Relaxed structures: Im-3m Cs(110) on F-43m GaN(110)

1 cell of Cs(110) on 2 of GaN(110), with [1-11] along [1-1-2]; the film is strained by +3.2% and +3.2% in the plane and −1.6% along its normal. The learned potential PET-MAD placed the film on the substrate, for up to three pairs of terminations. DFT then relaxed up to 6 Å on each side of the interface, with the rest of the substrate held and the rest of the film rigid, and the same atoms of each slab alone.

The interface (Cs3Ga24N24), relaxed in r2SCAN+rVV10:
51
Lattice="3.1795 4.4965 0 -3.1795 4.4965 0 0 0 43.2" pbc="T T F"
N 0.003 3.362 7.436
N 0.003 7.858 7.436
Ga -1.588 2.466 7.664
Ga 1.592 2.466 7.664
Ga 0.002 0.015 8.994
Ga 0.002 4.512 8.994
N -1.588 5.612 9.034
N 1.591 5.612 9.034
Ga -1.589 2.258 10.646
Ga 1.591 2.258 10.646
N 0.001 3.382 10.618
N 0.001 7.878 10.618
Ga 0 0 12.212
Ga 0 4.497 12.212
N -1.59 5.621 12.212
N 1.59 5.621 12.212
Ga -1.59 2.248 13.801
Ga 1.59 2.248 13.801
N 0 3.372 13.801
N 0 7.869 13.801
Ga 0 0 15.391
Ga 0 4.497 15.391
N -1.59 5.621 15.391
N 1.59 5.621 15.391
Ga -1.59 2.248 16.981
Ga 1.59 2.248 16.981
N 0 3.372 16.981
N 0 7.869 16.981
Ga 0 0 18.571
Ga 0 4.497 18.571
N -1.59 5.621 18.571
N 1.59 5.621 18.571
Ga -1.589 2.247 20.161
Ga 1.588 2.247 20.161
N 0 3.373 20.159
N 0 7.862 20.151
Ga -0.001 4.511 21.726
Ga -0.001 8.99 21.727
N -1.598 5.626 21.754
N 1.597 5.626 21.754
N -0.001 7.829 23.313
Ga -1.571 2.254 23.378
Ga 1.569 2.254 23.378
N -0.001 3.386 23.353
Ga -0.002 4.755 24.714
Ga -0.001 0.067 24.787
N -1.623 5.621 24.98
N 1.621 5.62 24.98
Cs -0.013 2.306 27.421
Cs -0.045 5.991 31.633
Cs -0.044 1.493 35.912

The strained slab of Im-3m Cs(110) alone (Cs3), relaxed in r2SCAN+rVV10:
3
Lattice="3.1795 4.4965 0 -3.1795 4.4965 0 0 0 21.6" pbc="T T F"
Cs -0.061 1.444 6.517
Cs -0.061 5.94 10.803
Cs -0.06 1.442 15.083
